Relaxed crystal structures

BiRhS (P213), relaxed in r2SCAN+D4:
{"group": "P2_13", "cell": {"a": 6.159}, "sites": [["Rh", "4a", 0.9791, 0.9791, 0.9791], ["Bi", "4a", 0.6279, 0.6279, 0.6279], ["S", "4a", 0.3814, 0.3814, 0.3814]]}

BiCuS2 (Pnma), relaxed in r2SCAN+D4:
{"group": "Pnma", "cell": {"a": 6.184, "b": 3.893, "c": 14.38}, "sites": [["Bi", "4c", 0.2337, 0.25, 0.063], ["Cu", "4c", 0.7567, 0.75, 0.1716], ["S", "4c", 0.6399, 0.25, 0.0989], ["S", "4c", 0.1237, 0.75, 0.1805]]}

Bi2CdS4 (Fd-3m), relaxed in PBE:
{"group": "Fd-3m", "origin": 2, "cell": {"a": 11.559}, "sites": [["Cd", "8a", 0.125, 0.125, 0.125], ["Bi", "16d", 0.5, 0.5, 0.5], ["S", "32e", 0.2544, 0.2544, 0.2544]]}

Bi2CdS4 (C2/m), relaxed in r2SCAN+D4:
{"group": "C2/m", "cell": {"a": 13.056, "b": 3.978, "c": 14.739, "beta": 116.18}, "sites": [["Cd", "2a", 0, 0, 0], ["Cd", "2c", 0, 0, 0.5], ["Bi", "4i", 0.7836, 0, 0.1315], ["Bi", "4i", 0.6513, 0, 0.3596], ["S", "4i", 0.392, 0, 0.0551], ["S", "4i", 0.1757, 0, 0.1819], ["S", "4i", 0.9952, 0, 0.3243], ["S", "4i", 0.335, 0, 0.4574]]}

BiRhS (Pca21), relaxed in r2SCAN+D4:
{"group": "Pca2_1", "cell": {"a": 6.177, "b": 6.142, "c": 6.184}, "sites": [["Rh", "4a", 0.9826, 0.2772, 0.02], ["Bi", "4a", 0.6225, 0.8654, 0.6378], ["S", "4a", 0.3786, 0.6233, 0.3924]]}

Bi2CdS4 (Fd-3m), relaxed in r2SCAN+D4:
{"group": "Fd-3m", "origin": 2, "cell": {"a": 11.433}, "sites": [["Cd", "8a", 0.125, 0.125, 0.125], ["Bi", "16d", 0.5, 0.5, 0.5], ["S", "32e", 0.254, 0.254, 0.254]]}

Bi2HgS4 (Fd-3m), relaxed in r2SCAN+D4:
{"group": "Fd-3m", "origin": 2, "cell": {"a": 11.458}, "sites": [["Hg", "8a", 0.125, 0.125, 0.125], ["Bi", "16d", 0.5, 0.5, 0.5], ["S", "32e", 0.2544, 0.2544, 0.2544]]}
